Relaxed structures: P63/mmc Li3P(10-10) on I-42m Ag2ZnSnS4(110)

3 cells of Li3P(10-10) on 2 of Ag2ZnSnS4(110), with [0001] along [1-10]; the film is strained by +2.3% and −4.0% in the plane and +1.1% along its normal. The learned potential PET-MAD placed the film on the substrate, for up to three pairs of terminations. DFT then relaxed up to 6 Å on each side of the interface, with the rest of the substrate held and the rest of the film rigid, and the same atoms of each slab alone.

The interface (24 Ag, 126 Li, 42 P, 48 S, 12 Sn and 12 Zn atoms), relaxed in r2SCAN+rVV10:
264
Lattice="4.1291 6.5093 0 -10.2614 6.5093 0 0 0 64" pbc="T T F"
S -2.106 5.607 6.957
S -5.172 12.116 6.957
Ag -7.15 5.733 7.816
Ag 0.045 5.733 7.816
S -0.127 2.399 8.807
S -3.194 8.908 8.807
Sn -10.139 6.487 8.947
Sn -2.944 6.487 8.947
S -5.221 5.526 9.138
S 1.974 5.526 9.138
Zn 1.781 3.29 9.576
Zn -1.285 9.799 9.576
Ag -1.337 3.268 10.835
Ag -4.404 9.777 10.835
S -3.872 2.481 11.027
Ag -6.733 6.434 11.004
Ag 0.463 6.434 11.004
S -6.938 8.99 11.027
S -1.947 5.736 11.063
S -5.013 12.245 11.063
Zn 0 0 12.953
S -0.175 2.336 12.953
Sn -5.131 3.255 12.953
Sn 2.065 3.255 12.953
S -5.254 5.672 12.953
S 1.942 5.672 12.953
Zn -3.066 6.509 12.953
S -3.241 8.845 12.953
S -9.08 5.76 14.832
S -1.885 5.76 14.832
S -3.949 2.505 14.929
Ag -1.533 3.255 14.88
Ag -6.664 6.509 14.88
Ag 0.531 6.509 14.88
S -7.016 9.015 14.929
Ag -4.599 9.764 14.88
Sn 0 0 16.808
S -0.123 2.417 16.808
Zn -5.131 3.255 16.808
Zn 2.065 3.255 16.808
S -5.306 5.59 16.808
S 1.89 5.59 16.808
Sn -3.066 6.509 16.808
S -3.189 8.927 16.808
S -3.949 2.505 18.686
Ag -1.533 3.255 18.735
Ag -6.664 6.509 18.735
Ag 0.531 6.509 18.735
S -7.016 9.015 18.686
Ag -4.599 9.764 18.735
S -9.08 5.76 18.783
S -1.885 5.76 18.783
Zn 0 0 20.662
S -0.175 2.336 20.662
Sn -5.131 3.255 20.662
Sn 2.065 3.255 20.662
S -5.254 5.672 20.662
S 1.942 5.672 20.662
Zn -3.066 6.509 20.662
S -3.241 8.845 20.662
S -9.08 5.76 22.54
S -1.885 5.76 22.54
S -3.949 2.505 22.637
Ag -1.533 3.255 22.589
Ag -6.664 6.509 22.589
Ag 0.531 6.509 22.589
S -7.016 9.015 22.637
Ag -4.599 9.764 22.589
Sn 0 0 24.516
S -0.123 2.417 24.516
Zn -5.131 3.255 24.516
Zn 2.065 3.255 24.516
S -5.306 5.59 24.516
S 1.89 5.59 24.516
Sn -3.066 6.509 24.516
S -3.189 8.927 24.516
S 0.277 8.911 26.224
S -7.028 8.95 26.323
S -1.821 5.683 26.457
Ag -4.63 9.78 26.46
Ag -1.424 3.116 26.589
S -9.108 5.81 26.563
Ag -6.505 6.454 26.635
Ag 0.706 6.406 26.653
Zn -3.345 6.563 27.887
Zn 3.712 6.616 28.024
Sn -4.825 3.203 28.281
S -3.05 8.802 28.287
Sn -8.107 9.53 28.425
S -5.217 5.579 28.646
S -0.225 2.3 28.676
S 1.872 5.464 28.695
S -6.887 8.386 30.045
S 0.552 8.722 30.001
Ag -3.9 8.832 30.504
Li -1.484 7.783 30.796
Ag -0.978 2.445 31.077
Li 1.045 5.907 31.158
Li -6.07 10.174 31.367
Li -8.445 8.803 32.03
Li -2.372 4.676 32.439
Li -3.735 2.396 32.499
Li -5.716 6.886 32.474
Li -0.145 0.218 32.686
Li -7.038 4.604 32.651
P 2.575 4.678 32.711
P -0.867 6.625 32.695
P -4.311 9.021 32.791
Li 0.198 4.465 33.435
P -1.286 2.392 33.476
P -4.663 4.622 33.606
Li -3.264 6.798 33.588
P -8.024 6.804 33.663
Li 1.456 6.697 33.791
Li -1.879 8.884 33.769
Li -5.321 11.154 33.841
Li -6.682 9.039 33.901
Li 0.612 1.591 34.832
Li -2.907 3.585 34.862
Li -6.282 5.781 34.933
Li -0.905 6.657 35.048
Li 2.552 4.68 35.074
Li -4.224 8.981 35.113
Li -5.285 3.602 36.17
Li -8.706 5.804 36.172
Li -3.909 5.751 36.194
Li -1.854 1.398 36.258
Li -0.48 3.639 36.315
P 0.893 5.774 36.333
Li -7.331 7.894 36.266
P -2.513 7.915 36.3
P -5.961 10.093 36.288
P 0.54 1.429 37.407
P -2.88 3.599 37.407
Li 1.926 3.606 37.449
P -6.301 5.769 37.407
Li -1.495 5.776 37.449
Li 3.286 5.761 37.449
Li -4.915 7.946 37.449
Li -0.134 7.93 37.449
Li -3.555 10.1 37.449
Li -1.17 2.515 38.666
Li -4.591 4.685 38.666
Li 0.895 5.77 38.692
Li -8.011 6.854 38.666
Li -2.525 7.94 38.692
Li -5.946 10.109 38.692
Li -0.139 0.351 39.909
Li -3.559 2.521 39.909
Li 1.22 2.507 39.909
Li -6.98 4.691 39.909
Li -2.2 4.677 39.909
P 2.606 4.683 39.95
Li -5.621 6.846 39.909
P -0.814 6.853 39.95
P -4.235 9.023 39.95
P -1.17 2.514 41.102
P -4.59 4.684 41.102
Li 0.215 4.691 41.144
Li 1.576 6.846 41.144
P -8.011 6.854 41.102
Li -3.205 6.861 41.144
Li -6.626 9.03 41.144
Li -1.845 9.015 41.144
Li -5.265 11.185 41.144
Li 0.54 1.43 42.361
Li -2.88 3.6 42.361
Li 2.606 4.685 42.387
Li -6.301 5.77 42.361
Li -0.815 6.855 42.387
Li -4.235 9.024 42.387
Li -1.849 1.436 43.605
Li -5.27 3.606 43.605
Li -0.49 3.592 43.604
Li -8.69 5.776 43.605
Li -3.91 5.761 43.604
P 0.896 5.768 43.645
Li -7.331 7.931 43.604
P -2.525 7.938 43.645
P -5.945 10.108 43.645
P 0.54 1.429 44.797
P -2.88 3.599 44.797
Li 1.926 3.606 44.839
P -6.301 5.769 44.797
Li -1.495 5.776 44.839
Li 3.286 5.761 44.84
Li -4.915 7.946 44.839
Li -0.134 7.93 44.84
Li -3.555 10.1 44.84
Li -1.17 2.515 46.056
Li -4.591 4.685 46.056
Li 0.895 5.77 46.082
Li -8.011 6.854 46.056
Li -2.525 7.94 46.082
Li -5.946 10.109 46.082
Li -0.139 0.351 47.3
Li -3.559 2.521 47.3
Li 1.22 2.507 47.299
Li -6.98 4.691 47.3
Li -2.2 4.677 47.299
P 2.606 4.683 47.34
Li -5.621 6.846 47.299
P -0.814 6.853 47.34
P -4.235 9.023 47.34
P -1.17 2.514 48.492
P -4.59 4.684 48.492
Li 0.215 4.691 48.534
Li 1.576 6.846 48.535
P -8.011 6.854 48.492
Li -3.205 6.861 48.534
Li -6.626 9.03 48.534
Li -1.845 9.015 48.535
Li -5.265 11.185 48.535
Li 0.54 1.43 49.752
Li -2.88 3.6 49.752
Li 2.606 4.685 49.777
Li -6.301 5.77 49.752
Li -0.815 6.855 49.777
Li -4.235 9.024 49.777
Li -1.849 1.436 50.995
Li -5.27 3.606 50.995
Li -0.49 3.592 50.995
Li -8.69 5.776 50.995
Li -3.91 5.761 50.995
P 0.896 5.768 51.035
Li -7.331 7.931 50.995
P -2.525 7.938 51.035
P -5.945 10.108 51.035
P 0.54 1.429 52.154
P -2.88 3.599 52.154
Li 1.925 3.613 52.213
P -6.3 5.769 52.154
Li -1.496 5.782 52.213
Li 3.284 5.753 52.213
Li -0.137 7.923 52.213
Li -4.916 7.952 52.213
Li -3.557 10.092 52.213
Li -1.171 2.512 53.394
Li -4.592 4.682 53.394
Li -8.012 6.852 53.394
Li 0.895 5.768 53.49
Li -2.525 7.938 53.49
Li -5.946 10.108 53.49
Li -0.14 0.361 54.641
Li -3.561 2.531 54.641
Li 1.213 2.49 54.636
Li -6.981 4.701 54.641
Li -2.207 4.66 54.636
Li -5.628 6.83 54.636
P 2.605 4.681 54.826
P -0.816 6.85 54.826
P -4.236 9.02 54.826
P -1.172 2.511 55.803
Li 0.174 4.631 55.807
P -4.593 4.681 55.803
Li -3.246 6.801 55.807
P -8.013 6.851 55.803
Li 1.609 6.9 55.812
Li -6.667 8.97 55.807
Li -1.812 9.07 55.812
Li -5.232 11.24 55.812
Li 0.538 1.428 57.06
Li -2.883 3.598 57.06
Li -6.303 5.767 57.06

The strained slab of P63/mmc Li3P(10-10) alone (126 Li and 42 P atoms), relaxed in r2SCAN+rVV10:
168
Lattice="4.1291 6.5093 0 -10.2614 6.5093 0 0 0 40.32" pbc="T T F"
Li 0.89 5.762 7.322
Li -2.531 7.931 7.322
Li -5.951 10.101 7.322
Li -0.18 0.288 8.572
Li -3.601 2.458 8.572
Li 1.255 2.558 8.569
Li -7.021 4.627 8.572
Li -2.165 4.728 8.569
P 2.601 4.678 8.578
P -0.819 6.848 8.578
Li -5.586 6.898 8.569
P -4.239 9.017 8.578
P -1.17 2.507 9.555
P -4.591 4.677 9.555
P -8.011 6.847 9.555
Li 0.216 4.697 9.744
Li 1.568 6.827 9.744
Li -3.204 6.867 9.744
Li -6.625 9.037 9.744
Li -1.852 8.997 9.744
Li -5.273 11.167 9.744
Li 0.538 1.423 10.89
Li -2.882 3.592 10.89
Li -6.303 5.762 10.89
Li 2.602 4.677 10.987
Li -0.818 6.847 10.987
Li -4.239 9.017 10.987
Li -1.849 1.438 12.167
Li -5.27 3.608 12.167
Li -0.492 3.579 12.167
Li -3.913 5.748 12.167
Li -8.69 5.778 12.167
P 0.893 5.764 12.227
Li -7.333 7.918 12.167
P -2.527 7.933 12.227
P -5.947 10.103 12.227
P 0.539 1.424 13.345
P -2.881 3.594 13.345
P -6.302 5.764 13.345
Li 1.924 3.601 13.387
Li -1.496 5.771 13.387
Li 3.285 5.756 13.387
Li -4.917 7.941 13.387
Li -0.136 7.925 13.387
Li -3.556 10.095 13.387
Li -1.171 2.51 14.604
Li -4.592 4.68 14.604
Li 0.894 5.765 14.63
Li -8.012 6.849 14.604
Li -2.526 7.935 14.63
Li -5.947 10.104 14.63
Li -0.14 0.346 15.848
Li -3.561 2.516 15.848
Li 1.219 2.502 15.847
Li -6.981 4.686 15.848
Li -2.201 4.672 15.847
Li -5.622 6.841 15.847
P 2.605 4.678 15.888
P -0.816 6.848 15.888
P -4.236 9.018 15.888
P -1.171 2.509 17.04
P -4.592 4.679 17.04
P -8.012 6.848 17.04
Li 0.214 4.686 17.082
Li 1.575 6.84 17.082
Li -3.206 6.856 17.082
Li -6.627 9.025 17.082
Li -1.846 9.01 17.082
Li -5.266 11.18 17.082
Li 0.539 1.425 18.299
Li -2.882 3.595 18.299
Li 2.604 4.68 18.325
Li -6.302 5.764 18.299
Li -0.816 6.85 18.325
Li -4.237 9.019 18.325
Li -1.851 1.431 19.543
Li -5.271 3.601 19.543
Li -0.491 3.587 19.542
Li -8.691 5.771 19.543
Li -3.912 5.756 19.542
Li -7.332 7.926 19.542
P 0.895 5.763 19.583
P -2.526 7.933 19.583
P -5.946 10.103 19.583
P 0.539 1.424 20.735
P -2.881 3.594 20.735
P -6.302 5.764 20.735
Li 1.924 3.601 20.777
Li -1.496 5.771 20.777
Li 3.285 5.756 20.777
Li -4.917 7.941 20.777
Li -0.136 7.925 20.777
Li -3.556 10.095 20.777
Li -1.171 2.51 21.994
Li -4.592 4.68 21.994
Li 0.894 5.765 22.02
Li -8.012 6.849 21.994
Li -2.526 7.935 22.02
Li -5.947 10.104 22.02
Li -0.14 0.346 23.238
Li -3.561 2.516 23.238
Li 1.219 2.502 23.237
Li -6.981 4.686 23.238
Li -2.201 4.672 23.237
Li -5.622 6.841 23.237
P 2.605 4.678 23.278
P -0.816 6.848 23.278
P -4.236 9.018 23.278
P -1.171 2.509 24.43
P -4.592 4.679 24.43
P -8.012 6.848 24.43
Li 0.214 4.686 24.473
Li 1.575 6.84 24.473
Li -3.206 6.856 24.473
Li -6.627 9.025 24.473
Li -1.846 9.01 24.473
Li -5.266 11.18 24.473
Li 0.539 1.425 25.689
Li -2.882 3.595 25.689
Li 2.604 4.68 25.715
Li -6.302 5.764 25.689
Li -0.816 6.85 25.715
Li -4.237 9.019 25.715
Li -1.851 1.431 26.933
Li -5.271 3.601 26.933
Li -0.491 3.587 26.933
Li -8.691 5.771 26.933
Li -3.912 5.756 26.933
Li -7.332 7.926 26.933
P 0.895 5.763 26.973
P -2.526 7.933 26.973
P -5.946 10.103 26.973
P 0.539 1.424 28.092
P -2.881 3.594 28.092
P -6.302 5.764 28.092
Li 1.924 3.608 28.151
Li 3.282 5.748 28.151
Li -1.497 5.777 28.151
Li -4.917 7.947 28.151
Li -0.138 7.918 28.151
Li -3.558 10.087 28.151
Li -1.173 2.507 29.332
Li -4.593 4.677 29.332
Li -8.014 6.847 29.332
Li 0.894 5.763 29.428
Li -2.526 7.933 29.428
Li -5.947 10.103 29.428
Li -0.141 0.356 30.579
Li -3.562 2.526 30.579
Li 1.212 2.485 30.574
Li -6.982 4.696 30.579
Li -2.208 4.655 30.574
Li -5.629 6.825 30.574
P 2.604 4.676 30.764
P -0.817 6.845 30.764
P -4.237 9.015 30.764
P -1.174 2.506 31.741
Li 0.173 4.626 31.745
P -4.594 4.676 31.741
P -8.014 6.846 31.741
Li -3.247 6.796 31.745
Li 1.608 6.895 31.75
Li -6.668 8.965 31.745
Li -1.813 9.065 31.75
Li -5.233 11.235 31.75
Li 0.536 1.423 32.998
Li -2.884 3.592 32.998
Li -6.304 5.762 32.998
